Relaxed structures: GeBi2Te4 on HfNCl

In the stack, the two sheets are strained by up to about 3% to share a cell.

The stack (Bi6Cl8Ge3Hf8N8Te12), relaxed in r2SCAN+rVV10:
45
Lattice="7.3092 0 0 -3.6546 6.3299 0 0 0 34.709" pbc="T T F"
Cl 1.826 1.054 7.072
Cl 5.482 1.055 7.072
Cl 0 4.22 7.073
Cl 3.655 4.22 7.072
Hf 0 0 8.841
Hf 3.655 0 8.841
Hf 1.828 3.165 8.841
Hf 5.48 3.164 8.841
N -0.001 2.11 9.261
N 3.653 2.109 9.26
N -1.827 5.274 9.261
N 1.828 5.275 9.261
N 0.001 0.001 10.959
N 3.655 0.002 10.958
N 1.829 3.164 10.958
N 5.478 3.163 10.958
Hf 0 2.11 11.375
Hf 3.654 2.11 11.378
Hf -1.828 5.275 11.375
Hf 1.828 5.275 11.376
Cl 1.836 1.059 13.144
Cl 5.485 1.05 13.148
Cl -0.007 4.216 13.114
Cl 3.652 4.225 13.148
Te 0.307 0.166 16.609
Te 3.961 2.28 16.61
Te 0.317 4.394 16.645
Bi 2.742 0.18 18.405
Bi -0.912 2.272 18.404
Bi 2.756 4.39 18.408
Te 5.18 0.17 20.534
Te 1.526 2.282 20.535
Te -2.121 4.39 20.537
Ge 0.307 0.169 22.197
Ge 3.968 2.285 22.206
Ge 0.309 4.387 22.194
Te 2.746 0.17 23.871
Te -0.907 2.28 23.871
Te 2.746 4.39 23.872
Bi 5.181 0.169 26.008
Bi 1.529 2.278 26.008
Bi -2.126 4.391 26.007
Te 0.309 0.17 27.794
Te 3.965 2.28 27.794
Te 0.311 4.39 27.794
